Relaxed structures from a DFT study of an O vacancy holding one H in amorphous In-Ga-Zn oxide (In:Ga:Zn = 4:1:1)

They can include metastable forms and reference structures, such as a clean host or a free molecule. Learned potentials proposed many of the starting structures, and made any amorphous part.

A periodic cell (Ga12HIn48O101Zn12, charge +1), relaxed in r2SCAN:
174
Lattice="13.1745 0 0 0 13.1745 0 0 0 13.1745" pbc="T T T"
O 7.03 9.468 0.109
In 7.752 0.323 0.173
In 10.271 3.765 0.223
Zn 3.618 8.682 0.32
In 5.646 11.057 0.32
O 1.179 12.738 0.45
Ga 2.881 0.204 0.486
Ga 10.948 7.174 0.493
O 7.79 6.555 0.583
O 12.751 7.227 0.728
O 1.384 3.433 0.824
O 4.882 7.151 0.841
Ga 10.725 10.666 0.828
Ga 6.589 7.913 0.894
O 6.236 1.785 1.094
In 0.554 5.423 1.217
O 12.629 10.356 1.161
Zn 12.974 2.515 1.344
O 2.103 9.72 1.265
O 8.955 1.635 1.401
O 4.055 12.23 1.374
O 11.237 12.436 1.355
O 3.491 1.658 1.455
O 3.828 4.718 1.571
O 6.994 12.266 1.736
O 11.984 4.285 1.775
O 4.782 9.748 1.865
O 9.221 4.289 1.992
In 0.439 8.642 2.138
In 0.018 12.336 2.127
Zn 5.369 0.346 2.191
In 7.523 3.039 2.154
Ga 2.884 3.213 2.199
O 10.202 7.231 2.179
O 9.697 10.211 2.345
In 10.461 0.791 2.434
O 1.562 6.749 2.4
Ga 3.224 10.832 2.38
In 5.114 5.952 2.616
In 8.412 6.282 2.622
O 12.556 1.216 2.745
O 6.783 7.725 2.764
Zn 8.296 11.448 2.943
O 6.811 4.899 3.176
O 1.793 12.005 3.159
Ga 10.315 8.741 3.286
O 1.499 3.293 3.514
In 10.779 4.289 3.493
O 12.1 8.818 3.588
In 5.567 9.242 3.73
O 4.182 3.272 3.827
O 4.225 7.463 3.798
H 10.084 2.338 3.933
Ga 2.337 7.129 3.969
O 9.592 12.846 4.031
O 4.91 0.398 4.073
O 7.193 2.366 4.129
O 1.549 8.762 4.179
O 3.953 10.833 4.216
O 7.017 10.762 4.317
O 9.389 5.51 4.467
In 0.061 2.072 4.577
Ga 5.395 2.138 4.604
O 9.208 8.323 4.668
In 2.798 12.853 4.791
O 12.157 3.83 4.959
In 8.805 1.364 5.224
In 2.665 3.811 5.171
O 2.743 5.859 5.191
Zn 2.481 9.946 5.337
In 7.684 4.662 5.359
Zn 12.706 8.607 5.386
In 5.826 12.098 5.498
O 12.585 0.311 5.551
In 10.923 12.149 5.649
O 1.852 1.398 5.691
O 6.086 8.437 5.715
In 4.693 6.75 5.752
In 8.005 9.541 5.857
O 5.847 5.137 6.134
Zn 9.767 7.009 6.107
O 7.232 0.335 6.237
O 11.82 10.346 6.202
O 1.668 11.611 6.233
Zn 12.197 5.164 6.326
O 11.731 7.106 6.349
O 5.198 2.385 6.415
O 8.411 3.04 6.515
O 9.273 11.079 6.548
O 4.174 12.947 6.508
O 9.936 0.488 6.821
O 0.978 8.635 6.884
O 3.705 9.82 6.9
Ga 0.522 0.523 7.123
O 8.472 5.797 7.122
O 2.703 3.65 7.185
O 6.623 10.849 7.225
In 3.489 1.761 7.474
O 0.605 5.459 7.504
O 3.706 7.209 7.451
O 9.081 8.511 7.461
In 0.255 10.55 7.538
In 6.835 2.083 7.628
In 5.522 9.098 7.727
In 3.186 11.71 7.826
In 8.168 12.382 7.826
O 12.775 2.008 7.881
Zn 6.281 5.432 8.023
Ga 2.595 8.608 8.034
O 11.316 4.739 8.055
In 12.918 7.296 8.217
In 10.332 10.062 8.161
O 12.68 12.43 8.218
O 2.035 0.421 8.308
In 9.328 4.259 8.265
In 2.645 5.476 8.285
In 11.015 0.991 8.508
O 6.474 7.361 8.57
In 13.093 3.86 8.825
O 12.175 9.316 8.821
O 1.972 10.254 8.867
O 6.979 3.726 8.982
O 7.135 0.599 9.095
O 9.604 2.402 9.181
O 4.58 5.342 9.19
O 1.753 7.339 9.178
In 8.52 7.478 9.171
O 9.791 11.958 9.158
O 4.212 1.848 9.465
O 4.401 8.997 9.511
O 4.107 12.153 9.69
O 1.666 4.4 9.861
O 9.251 5.671 9.991
O 9.744 9.114 10.145
Zn 13.039 12.211 10.138
In 5.158 3.681 10.322
In 2.503 0.609 10.404
O 12.395 6.961 10.366
In 5.232 7.202 10.36
In 5.55 0.266 10.542
O 11.7 0.573 10.492
In 3.218 10.42 10.595
In 8.198 2.281 10.684
Zn 11.13 5.496 10.727
O 12.127 3.757 10.769
In 11.838 9.009 10.951
O 1.588 11.925 11.002
O 7.499 7.704 11.081
In 1.368 7.147 11.203
In 10.208 12.316 11.21
O 0.975 1.795 11.298
Ga 12.293 2.036 11.433
O 6.207 2.133 11.387
O 12.009 11.114 11.427
O 5.864 5.462 11.564
O 0.762 9.077 11.614
O 3.519 7.374 11.715
O 9.008 0.718 11.765
In 1.725 3.658 11.799
In 8.01 5.706 11.862
O 3.82 3.635 12.028
In 8.649 9.291 11.986
O 3.758 0.656 12.09
O 6.441 12.384 12.095
O 8.568 3.709 12.19
O 4.01 10.242 12.417
O 1.654 5.63 12.572
O 10.429 5.763 12.606
In 0.806 10.825 12.71
In 3.999 5.609 12.804
O 9.377 11.18 12.753
O 10.594 8.816 12.85
Zn 4.812 2.207 12.985
O 11.628 2.188 13.136

A periodic cell (Ga12HIn48O101Zn12, charge +1), relaxed in HSE06:
174
Lattice="13.1745 0 0 0 13.1745 0 0 0 13.1745" pbc="T T T"
O 7.046 9.459 0.106
In 7.748 0.305 0.185
In 10.287 3.807 0.207
Zn 3.626 8.688 0.334
In 5.655 11.042 0.311
O 1.2 12.718 0.443
Ga 2.897 0.196 0.475
Ga 10.951 7.191 0.501
O 7.763 6.519 0.571
O 1.383 3.46 0.825
O 4.892 7.147 0.837
O 12.743 7.234 0.763
Ga 10.739 10.68 0.844
Ga 6.6 7.907 0.891
O 6.246 1.772 1.091
In 0.556 5.439 1.206
O 12.644 10.369 1.156
Zn 12.962 2.546 1.347
O 2.113 9.713 1.288
O 8.942 1.565 1.443
O 3.487 1.667 1.422
O 4.061 12.222 1.365
O 11.259 12.436 1.398
O 3.845 4.72 1.572
O 6.996 12.239 1.728
O 11.984 4.316 1.781
O 4.806 9.75 1.864
O 9.227 4.243 1.976
In 0.443 8.648 2.143
In 0.043 12.351 2.117
Zn 5.385 0.319 2.194
In 7.54 2.993 2.173
Ga 2.89 3.212 2.187
O 10.148 7.255 2.157
O 1.578 6.756 2.375
O 9.709 10.22 2.354
Ga 3.232 10.831 2.38
In 10.471 0.778 2.47
In 5.141 5.948 2.603
In 8.407 6.233 2.584
O 12.561 1.23 2.744
O 6.794 7.707 2.757
Zn 8.29 11.434 2.954
O 6.816 4.871 3.163
O 1.801 12.027 3.158
Ga 10.304 8.736 3.287
O 1.526 3.268 3.521
In 10.78 4.267 3.49
O 12.093 8.787 3.573
In 5.575 9.23 3.725
O 4.193 3.238 3.824
O 4.246 7.444 3.789
H 10.085 2.338 3.94
Ga 2.352 7.121 3.942
O 4.916 0.371 4.079
O 7.191 2.306 4.119
O 9.609 12.856 4.071
O 1.54 8.731 4.197
O 3.937 10.797 4.202
O 7.006 10.758 4.334
O 9.384 5.497 4.423
In 0.074 2.071 4.574
Ga 5.399 2.11 4.61
O 9.23 8.359 4.704
In 2.796 12.836 4.803
O 12.173 3.83 4.937
In 2.697 3.816 5.149
In 8.796 1.354 5.244
O 2.758 5.853 5.16
Zn 2.482 9.929 5.345
In 7.704 4.694 5.371
Zn 12.699 8.616 5.381
In 5.835 12.1 5.518
O 12.568 0.341 5.569
O 1.844 1.372 5.699
O 6.076 8.445 5.719
In 10.928 12.164 5.688
In 4.683 6.761 5.751
In 8.005 9.556 5.875
O 5.863 5.169 6.117
Zn 9.777 7.044 6.129
O 11.837 10.368 6.192
O 1.673 11.595 6.235
O 7.239 0.321 6.257
Zn 12.198 5.161 6.324
O 5.202 2.351 6.421
O 11.74 7.11 6.368
O 8.389 3.043 6.5
O 4.169 12.923 6.501
O 9.281 11.081 6.577
O 9.932 0.495 6.855
O 0.979 8.648 6.91
O 3.708 9.816 6.919
Ga 0.52 0.533 7.128
O 8.502 5.799 7.096
O 2.725 3.657 7.153
O 6.629 10.838 7.233
O 3.681 7.192 7.439
In 3.483 1.767 7.474
O 0.591 5.467 7.527
O 9.058 8.526 7.492
In 0.253 10.554 7.541
In 6.84 2.087 7.634
In 5.523 9.098 7.728
In 3.175 11.709 7.824
In 8.166 12.38 7.846
O 12.787 2.011 7.91
O 11.301 4.67 8.015
Zn 6.241 5.431 8.02
Ga 2.603 8.61 8.052
In 12.933 7.318 8.215
In 10.316 10.064 8.188
O 12.691 12.432 8.212
O 2.043 0.425 8.306
In 9.313 4.277 8.266
In 2.625 5.464 8.283
In 11.011 1.063 8.506
O 6.463 7.361 8.584
In 13.08 3.872 8.829
O 12.162 9.335 8.818
O 1.982 10.259 8.881
O 6.944 3.74 8.959
O 7.112 0.595 9.086
O 9.546 2.412 9.168
O 4.55 5.341 9.194
O 1.758 7.334 9.19
In 8.504 7.497 9.195
O 9.747 11.919 9.188
O 4.194 1.855 9.463
O 4.394 8.989 9.505
O 4.119 12.16 9.675
O 1.668 4.354 9.841
O 9.241 5.687 9.976
Zn 13.031 12.229 10.128
O 9.748 9.107 10.161
In 5.144 3.682 10.312
O 12.392 6.978 10.341
In 5.198 7.189 10.346
In 2.497 0.621 10.398
In 5.547 0.274 10.541
O 11.673 0.599 10.479
In 3.251 10.45 10.587
In 8.2 2.278 10.709
O 12.097 3.76 10.74
Zn 11.124 5.52 10.726
In 11.831 9.018 10.944
O 1.591 11.935 10.993
O 7.516 7.708 11.095
In 1.369 7.17 11.205
In 10.202 12.323 11.204
O 0.972 1.811 11.302
O 6.204 2.148 11.365
Ga 12.292 2.054 11.424
O 12.008 11.13 11.414
O 5.854 5.473 11.541
O 0.723 9.069 11.641
O 3.514 7.356 11.72
O 8.985 0.704 11.77
In 1.738 3.666 11.793
In 7.986 5.706 11.844
O 3.824 3.651 12.026
In 8.671 9.29 12
O 3.752 0.657 12.072
O 6.418 12.4 12.107
O 8.597 3.732 12.164
O 4.031 10.225 12.4
O 1.624 5.632 12.544
O 10.448 5.782 12.608
In 0.778 10.837 12.686
In 4.005 5.612 12.808
O 10.607 8.82 12.846
O 9.407 11.179 12.751
Zn 4.814 2.204 12.982
O 11.628 2.234 13.12

A periodic cell (Ga12HIn48O101Zn12, net moment 1 μB), relaxed in r2SCAN:
174
Lattice="13.1745 0 0 0 13.1745 0 0 0 13.1745" pbc="T T T"
O 7.039 9.51 0.104
In 7.755 0.358 0.244
In 10.193 3.673 0.23
Zn 3.62 8.704 0.35
In 5.638 11.08 0.296
Ga 2.83 0.231 0.488
Ga 11.006 7.07 0.507
O 7.847 6.632 0.573
O 1.12 12.787 0.613
O 1.465 3.404 0.702
O 4.906 7.169 0.812
O 12.8 7.192 0.787
Ga 6.591 7.952 0.874
O 6.263 1.814 1.117
Zn 12.997 2.527 1.082
Ga 10.764 10.79 1.052
In 0.707 5.401 1.219
O 2.105 9.762 1.276
O 12.602 10.385 1.321
O 4.037 12.247 1.331
O 3.54 1.662 1.428
O 9.023 1.686 1.425
O 3.934 4.707 1.415
O 12.059 4.348 1.613
O 6.968 12.252 1.737
O 11.238 12.5 1.713
O 4.794 9.762 1.861
O 9.247 4.337 1.997
Ga 2.975 3.266 2.079
Zn 5.343 0.358 2.156
In 7.564 3.054 2.192
In 0.482 8.642 2.167
O 1.755 6.81 2.289
O 10.312 7.019 2.288
Ga 3.262 10.858 2.398
O 9.714 10.141 2.468
In 0.024 12.498 2.456
O 12.645 1.469 2.642
In 5.097 5.943 2.568
In 8.327 6.301 2.628
In 10.477 0.95 2.684
O 6.814 7.79 2.743
Zn 8.241 11.434 2.959
O 6.786 4.899 3.125
O 1.882 11.98 3.208
O 1.678 3.811 3.315
In 10.905 4.936 3.251
Ga 10.344 8.643 3.349
O 12.131 8.62 3.627
O 4.334 3.316 3.66
In 5.582 9.245 3.744
O 4.288 7.441 3.79
Ga 2.393 7.119 3.943
O 4.989 0.388 4.046
O 9.349 12.787 4.026
H 10.091 2.206 4.072
O 7.251 2.418 4.185
In 0.253 2.61 4.23
O 1.605 8.748 4.17
O 4.046 10.802 4.234
O 7.024 10.742 4.383
Ga 5.428 2.124 4.543
O 9.299 5.563 4.475
O 12.243 4.305 4.66
O 9.22 8.352 4.742
In 2.695 12.934 4.849
O 12.453 12.939 4.768
In 2.924 3.818 5.099
O 2.032 1.699 5.231
O 2.787 5.88 5.203
In 8.764 1.301 5.347
Zn 2.521 9.969 5.315
In 7.701 4.554 5.375
Zn 12.676 8.534 5.449
In 10.74 11.835 5.364
In 5.76 12.092 5.475
O 6.097 8.428 5.747
In 4.72 6.742 5.766
In 7.998 9.556 5.945
Ga 12.348 1.084 6.125
O 5.866 5.12 6.135
Zn 9.695 7.005 6.186
O 11.714 10.202 6.188
O 1.661 11.56 6.189
O 5.07 2.405 6.305
Zn 12.162 5.24 6.301
O 7.205 0.295 6.384
O 10.509 0.596 6.489
O 11.648 7.128 6.453
O 4.109 12.963 6.486
O 8.302 2.937 6.631
O 9.2 11.192 6.678
O 0.935 8.643 6.899
O 3.665 9.864 6.942
O 2.639 3.707 7.103
O 8.444 5.741 7.144
O 6.531 10.812 7.268
O 3.699 7.254 7.446
In 3.33 1.801 7.458
O 9.12 8.597 7.534
In 0.215 10.612 7.453
O 0.534 5.488 7.56
In 6.552 2.07 7.736
In 5.442 9.057 7.736
O 12.609 1.8 7.793
O 11.264 4.493 7.854
In 3.093 11.784 7.859
Zn 6.403 5.485 8.005
Ga 2.541 8.637 8.024
In 7.889 12.248 8.023
In 10.42 10.214 8.236
In 9.293 4.157 8.294
In 2.62 5.475 8.27
In 12.896 7.325 8.281
O 2.073 0.458 8.432
O 12.191 12.034 8.388
In 10.894 0.694 8.616
O 6.521 7.404 8.601
In 13.056 3.729 8.669
O 12.189 9.27 8.882
O 1.906 10.276 8.881
O 7.066 3.763 9.013
O 4.662 1.956 9.114
O 7.117 0.605 9.209
O 9.629 2.274 9.212
O 4.592 5.385 9.154
O 1.759 7.332 9.201
In 8.579 7.556 9.233
O 9.603 12.069 9.267
O 4.373 8.999 9.54
O 1.702 4.125 9.683
O 4.066 12.134 9.749
O 9.325 5.699 9.961
O 9.755 9.255 10.21
Zn 12.965 12.011 10.154
In 5.229 3.733 10.28
In 5.225 7.214 10.333
O 12.411 6.947 10.442
In 2.327 0.492 10.459
In 5.463 0.306 10.571
O 11.715 0.476 10.56
O 12.137 3.728 10.626
In 3.15 10.387 10.621
In 8.172 2.205 10.676
Zn 11.166 5.456 10.761
In 11.832 8.995 11.019
O 7.582 7.717 11.119
O 1.494 11.845 11.099
In 1.366 7.222 11.242
Ga 12.253 2.032 11.346
In 10.198 12.299 11.344
O 0.923 1.768 11.375
O 6.176 2.155 11.421
O 5.9 5.511 11.537
O 11.957 11.075 11.586
In 1.745 3.643 11.689
O 3.517 7.413 11.712
O 0.759 9.123 11.704
O 9.018 0.721 11.847
O 3.841 3.651 11.93
In 8.067 5.722 11.856
O 3.663 0.714 12.047
O 8.532 3.699 12.144
In 8.719 9.28 12.091
O 6.416 12.463 12.128
O 4.029 10.23 12.407
O 1.666 5.607 12.479
O 10.422 5.687 12.617
In 4.023 5.634 12.716
O 10.602 8.677 12.877
In 0.741 10.867 12.875
O 9.439 11.181 12.943
O 11.571 2.18 13.03
Zn 4.832 2.251 12.97

A periodic cell (Ga12HIn48O101Zn12, net moment 1 μB), relaxed in HSE06:
174
Lattice="13.1745 0 0 0 13.1745 0 0 0 13.1745" pbc="T T T"
In 10.24 3.738 0.216
In 7.74 0.328 0.257
In 5.613 11.075 0.279
Ga 2.899 0.222 0.433
Zn 3.638 8.727 0.357
O 7.916 6.745 0.504
Ga 11.001 7.1 0.538
O 1.209 12.724 0.484
O 1.414 3.404 0.681
O 4.913 7.155 0.797
O 12.783 7.191 0.852
Ga 6.579 7.979 0.86
Ga 10.765 10.704 0.96
O 6.283 1.811 1.096
Zn 12.958 2.54 1.127
In 0.715 5.415 1.206
O 12.642 10.383 1.242
O 3.533 1.696 1.34
O 2.11 9.764 1.337
O 3.82 4.726 1.394
O 4.043 12.269 1.381
O 8.979 1.613 1.49
O 11.215 12.452 1.632
O 12.075 4.356 1.65
O 7.013 12.182 1.702
O 4.808 9.763 1.818
O 9.268 4.328 1.968
Zn 5.414 0.331 2.14
Ga 2.933 3.25 2.061
In 7.58 3.049 2.176
In 0.484 8.642 2.193
In 0.034 12.412 2.176
O 1.744 6.81 2.303
O 10.287 7.027 2.304
O 9.716 10.114 2.403
Ga 3.261 10.886 2.436
In 5.012 5.918 2.523
O 12.63 1.371 2.649
In 8.278 6.29 2.554
In 10.47 0.881 2.657
O 6.874 7.865 2.701
O 6.723 4.904 2.844
Zn 8.28 11.421 2.988
In 10.866 5.014 3.225
O 1.754 11.977 3.242
O 1.627 3.783 3.29
Ga 10.331 8.667 3.352
O 12.122 8.656 3.62
O 4.276 3.277 3.688
In 5.615 9.247 3.715
O 4.316 7.427 3.771
Ga 2.413 7.113 3.942
O 5.442 0.478 4
H 10.115 2.148 4.078
O 9.489 12.748 4.096
O 7.335 2.629 4.244
In 0.104 2.679 4.171
O 1.599 8.713 4.214
O 4.066 10.724 4.182
O 9.216 5.605 4.405
O 7.005 10.777 4.385
Ga 5.501 2.204 4.558
O 12.175 4.386 4.639
O 9.254 8.432 4.783
In 2.835 3.799 5.081
In 1.832 12.961 5.068
O 2.839 5.856 5.167
O 12.712 13.075 5.173
In 8.759 1.297 5.35
O 1.766 1.814 5.275
Zn 2.593 9.953 5.285
In 5.642 12.151 5.411
In 7.804 4.544 5.456
Zn 12.671 8.558 5.451
In 10.875 11.943 5.531
In 4.763 6.735 5.743
O 6.113 8.433 5.725
In 8.001 9.64 5.931
O 5.946 5.142 6.091
Zn 9.7 7.086 6.205
O 11.753 10.229 6.211
Ga 12.302 1.329 6.294
O 5.148 2.365 6.332
Zn 12.141 5.236 6.333
O 1.591 11.356 6.295
O 3.855 12.977 6.266
O 7.213 0.297 6.389
O 11.655 7.133 6.466
O 10.501 0.681 6.564
O 8.372 2.917 6.691
O 9.242 11.227 6.72
O 0.905 8.586 6.938
O 3.703 9.836 6.937
O 2.754 3.691 7.1
O 8.545 5.746 7.164
O 6.509 10.836 7.235
In 3.409 1.771 7.434
O 3.722 7.235 7.419
O 9.075 8.646 7.55
O 0.551 5.448 7.559
In 0.179 10.526 7.594
In 5.486 9.041 7.716
In 6.619 2.068 7.758
In 3.13 11.761 7.804
O 11.278 4.496 7.903
Ga 2.529 8.593 7.949
O 12.584 1.828 8.007
Zn 6.362 5.449 7.997
In 7.864 12.245 8.006
In 9.315 4.152 8.344
In 2.641 5.444 8.268
In 12.905 7.285 8.281
In 10.384 10.213 8.291
O 2.12 0.439 8.389
O 12.132 11.992 8.445
O 6.533 7.351 8.55
In 10.845 0.674 8.697
In 13.05 3.765 8.755
O 12.152 9.229 8.896
O 1.996 10.205 8.882
O 7.061 3.782 9.003
O 4.684 1.948 9.116
O 7.126 0.594 9.214
O 4.592 5.384 9.17
O 1.796 7.299 9.177
In 8.573 7.506 9.186
O 9.62 2.283 9.285
O 9.555 12.058 9.305
O 4.6 9.041 9.597
O 1.702 4.158 9.712
O 4.125 12.132 9.66
O 9.329 5.691 9.983
O 9.756 9.191 10.222
Zn 12.915 12.018 10.213
In 5.227 3.729 10.267
In 5.304 7.212 10.339
In 2.293 0.464 10.419
O 12.43 6.933 10.412
In 3.297 10.393 10.544
In 5.461 0.328 10.55
O 11.677 0.465 10.626
In 8.182 2.202 10.74
O 12.135 3.736 10.694
Zn 11.173 5.475 10.774
In 11.818 8.967 11.029
O 1.5 11.801 11.016
O 7.565 7.679 11.051
In 1.408 7.204 11.198
O 0.921 1.771 11.33
Ga 12.251 2.027 11.373
O 6.184 2.178 11.404
In 10.165 12.266 11.362
O 5.904 5.5 11.545
O 11.927 11.038 11.6
In 1.754 3.633 11.7
O 3.544 7.427 11.693
O 0.693 9.03 11.735
In 8.053 5.72 11.848
O 8.993 0.689 11.874
O 3.845 3.663 11.917
O 3.659 0.701 11.97
In 8.692 9.225 12.067
O 6.343 12.499 12.148
O 8.562 3.721 12.164
O 3.871 10.332 12.445
O 1.669 5.615 12.467
O 10.459 5.722 12.63
In 4.016 5.642 12.689
In 0.87 10.774 12.807
O 10.591 8.703 12.909
O 9.4 11.119 12.898
Zn 4.852 2.269 12.959
O 11.554 2.194 13.051
O 6.933 9.48 13.114

A periodic cell (Ga12HIn48O101Zn12, charge -1), relaxed in r2SCAN:
174
Lattice="13.1745 0 0 0 13.1745 0 0 0 13.1745" pbc="T T T"
O 6.923 9.379 0.03
In 7.826 0.226 0.248
In 10.324 3.859 0.205
Zn 3.632 8.677 0.327
In 5.627 11.022 0.28
Ga 2.876 0.18 0.502
Ga 10.956 7.242 0.493
O 1.167 12.737 0.529
O 7.83 6.587 0.577
O 1.249 3.421 0.716
O 12.763 7.29 0.693
Ga 10.732 10.743 0.815
O 4.914 6.996 0.999
Ga 6.561 7.87 0.983
O 11.263 12.535 1.016
O 6.273 1.774 1.12
In 0.523 5.464 1.195
O 2.099 9.739 1.234
O 12.616 10.351 1.193
Zn 12.848 2.529 1.347
O 4.094 12.231 1.361
O 3.466 1.663 1.457
O 3.641 4.647 1.502
O 8.999 1.418 1.599
O 6.934 12.154 1.713
O 11.96 4.377 1.753
O 4.75 9.681 1.835
Ga 2.646 3.178 2.028
O 9.266 4.251 1.988
Zn 5.428 0.31 2.191
In 7.65 2.932 2.2
O 10.207 7.286 2.168
In 0.464 8.669 2.155
O 9.727 10.267 2.344
In 0.001 12.307 2.261
O 1.548 6.755 2.395
Ga 3.243 10.826 2.373
In 10.551 0.467 2.61
In 8.44 6.286 2.61
In 4.986 5.55 2.737
O 12.552 1.38 2.798
O 7.017 7.929 2.783
Zn 8.222 11.405 2.956
O 6.891 4.909 3.128
O 1.923 12.025 3.146
Ga 10.34 8.784 3.272
O 1.492 3.331 3.461
In 10.81 4.184 3.527
O 12.133 8.759 3.62
In 5.582 9.191 3.714
O 4.335 7.32 3.755
O 11.867 12.308 3.837
O 4.424 3.583 3.862
Ga 2.413 7.143 3.916
H 10.074 2.369 4.017
O 9.18 12.81 4.049
O 5.1 0.487 4.082
O 1.719 8.816 4.071
O 7.273 2.493 4.24
O 4.069 10.842 4.186
O 7.011 10.717 4.375
O 9.418 5.501 4.464
Ga 5.447 2.258 4.638
In 0.139 1.975 4.726
O 9.315 8.403 4.728
In 2.962 12.897 4.73
O 12.242 3.862 4.968
In 2.709 3.812 5.093
O 2.719 5.884 5.186
In 8.88 1.369 5.285
In 7.721 4.605 5.345
Zn 2.522 10.026 5.271
O 2.526 1.628 5.401
Zn 12.593 8.606 5.441
In 10.72 11.921 5.439
In 5.946 12.148 5.505
O 6.073 8.411 5.736
In 4.698 6.709 5.752
In 7.982 9.497 5.895
O 5.898 5.137 6.142
Zn 9.758 6.98 6.098
O 1.701 11.642 6.146
Zn 12.21 5.178 6.324
O 11.712 10.28 6.313
O 7.373 0.312 6.409
O 11.704 7.107 6.402
O 10.429 0.564 6.502
O 5.332 2.391 6.467
O 4.29 12.903 6.512
O 8.482 3.041 6.589
O 9.175 11.103 6.649
O 0.93 8.678 6.839
O 3.673 9.84 6.892
O 8.475 5.791 7.137
Ga 0.407 0.79 7.223
O 2.74 3.728 7.154
O 6.577 10.794 7.303
In 3.544 1.818 7.39
O 3.702 7.257 7.431
O 0.587 5.521 7.53
O 9.094 8.507 7.471
In 0.252 10.643 7.461
In 6.931 2.061 7.711
In 5.448 9.05 7.729
In 3.165 11.763 7.784
Zn 6.3 5.424 8.029
Ga 2.535 8.653 7.966
In 7.985 12.227 8.03
O 11.293 4.813 8.075
O 2.022 0.528 8.212
O 12.644 2.061 8.211
In 12.902 7.356 8.234
In 10.35 10.075 8.166
O 12.685 12.506 8.174
In 9.339 4.247 8.286
In 2.642 5.516 8.26
In 10.881 0.868 8.511
O 6.464 7.356 8.571
O 1.94 10.313 8.819
In 13.057 3.97 8.883
O 12.213 9.387 8.851
O 6.967 3.739 9.03
O 9.467 2.314 9.139
O 7.064 0.557 9.199
O 4.569 5.383 9.196
O 1.753 7.409 9.17
In 8.518 7.47 9.154
O 9.788 12.064 9.176
O 4.174 1.882 9.448
O 4.4 9.024 9.554
O 4.034 12.194 9.686
O 1.647 4.53 9.883
O 9.238 5.668 10
O 9.73 9.154 10.131
Zn 13.017 12.248 10.125
In 5.117 3.699 10.314
In 2.477 0.653 10.352
O 12.399 7.014 10.378
In 5.245 7.232 10.382
O 11.671 0.579 10.512
In 5.474 0.285 10.617
In 3.137 10.438 10.582
Zn 11.11 5.571 10.729
In 8.158 2.295 10.754
O 12.096 3.841 10.802
O 7.507 7.697 11.047
In 11.846 9.055 10.955
O 1.548 11.984 11.004
O 0.957 1.858 11.209
In 1.389 7.195 11.205
In 10.236 12.371 11.318
Ga 12.277 2.083 11.378
O 6.157 2.175 11.413
O 12 11.136 11.428
O 5.854 5.479 11.569
O 0.816 9.15 11.577
O 8.989 0.748 11.813
In 1.712 3.701 11.773
O 3.55 7.416 11.786
In 7.993 5.721 11.875
O 3.804 3.65 12.033
In 8.619 9.281 11.995
O 3.715 0.682 12.09
O 6.438 12.4 12.114
O 8.582 3.737 12.215
O 3.954 10.272 12.4
O 1.653 5.674 12.571
O 10.42 5.845 12.595
In 4.012 5.625 12.825
O 10.59 8.865 12.824
In 0.785 10.868 12.755
O 9.288 11.18 12.752
Zn 4.817 2.221 13.024
O 11.599 2.26 13.061
